Relaxed point defects in Y3Ge5 (Fdd2)

Each is one defect in a periodic cell, named by the atoms that it adds and removes. Nearby atoms may have rearranged, and its site needn't be the most stable one. Unless it was free, the lattice is the bulk crystal's, which may come from another functional.

Ta in place of one Y atom (Ge30TaY17), relaxed in PBEsol:
48
Lattice="-8.5501 0 6.8039 0 8.5688 -6.8039 -17.1002 17.1376 -13.6078" pbc="T T T"
Ge -16.604 20.488 -15.021
Ge -20.31 22.535 -14.938
Y -11.44 17.134 -13.586
Y -19.846 20.006 -13.518
Y -22.896 22.843 -13.518
Ge -17.057 19.806 -12.544
Ge -15.309 18.141 -11.635
Ge -13.143 15.969 -11.466
Ge -24.231 21.466 -10.973
Y -12.821 12.855 -10.193
Y -15.762 15.725 -10.103
Y -18.427 18.556 -10.104
Ge -18.519 15.689 -9.041
Ge -12.809 15.659 -8.976
Ge -21.378 18.621 -8.974
Ge -9.029 13.8 -8.212
Ge -11.058 11.726 -8.085
Ge -5.328 11.747 -8.137
Ge -14.58 13.988 -8.082
Ge -17.095 17.139 -7.489
Ge -22.932 17.152 -7.422
Y -5.65 8.576 -6.783
Ta -25.645 17.141 -6.807
Y -8.449 11.448 -6.674
Y -14.142 11.462 -6.692
Y -11.498 14.249 -6.693
Y -17.193 14.262 -6.674
Ge -11.366 11.364 -5.584
Ge -19.959 14.325 -5.629
Ge -14.276 14.348 -5.583
Ge -1.785 7.576 -4.835
Ge -7.507 7.507 -4.691
Ge -9.586 9.639 -4.686
Ge -18.509 12.814 -4.167
Ge -12.819 12.856 -4.07
Y -1.403 4.316 -3.414
Y -15.687 12.826 -3.414
Y -10.073 7.153 -3.284
Y -4.381 7.194 -3.303
Y -12.708 9.948 -3.303
Ge -15.67 10.022 -2.236
Ge -7.242 7.088 -2.134
Ge -9.843 10.057 -2.131
Ge -11.259 8.559 -0.622
Ge -8.586 5.906 1.069
Ge -5.684 2.817 1.173
Ge -3.95 1.175 2.144
Y -7.015 1.42 3.52

Ta in place of one Ge atom (Ge29TaY18), relaxed in PBEsol:
48
Lattice="-8.5501 0 6.8039 0 8.5688 -6.8039 -17.1002 17.1376 -13.6078" pbc="T T T"
Ge -16.772 20.198 -15.008
Ge -20.206 22.622 -14.95
Y -19.904 20.036 -13.603
Ge -17.176 19.903 -12.465
Ge -13.117 15.923 -11.514
Ge -15.442 18.34 -11.409
Ge -24.228 21.42 -10.823
Y -21.375 21.422 -10.227
Y -15.717 15.751 -10.119
Y -18.484 18.525 -10.119
Ge -12.752 15.67 -9.041
Ge -21.448 18.606 -9.041
Ge -18.364 15.788 -8.832
Ge -11.135 11.695 -8.123
Ge -5.444 11.654 -8.146
Ge -14.515 14.012 -8.123
Ge -22.866 17.136 -7.422
Ta -17.1 17.138 -6.861
Y -20.087 17.138 -6.839
Y -14.22 11.452 -6.741
Y -8.489 11.612 -6.748
Y -17.162 14.094 -6.748
Y -11.43 14.254 -6.741
Ge -19.931 14.282 -5.651
Ge -11.495 11.44 -5.629
Ge -14.156 14.266 -5.629
Ge -7.374 7.335 -4.836
Ge -9.726 9.803 -4.836
Ge -1.658 7.366 -4.606
Ge -18.523 12.855 -4.019
Ge -12.825 12.853 -3.931
Y -10.027 7.213 -3.467
Y -7.073 9.924 -3.467
Y -4.321 7.201 -3.352
Y -12.779 9.937 -3.352
Y -15.685 12.816 -3.436
Ge -7.097 7.129 -2.303
Ge -10.003 10.009 -2.303
Ge -15.836 9.919 -2.028
Ge -8.878 5.508 -1.401
Ge -11.334 8.57 -0.618
Y -5.746 5.671 0.005
Y -14.113 8.569 -0.036
Y -8.55 8.569 -0.004
Ge -8.474 5.803 1.143
Ge -5.719 2.855 1.152
Ge -3.983 1.214 2.094
Y -9.965 4.322 3.368
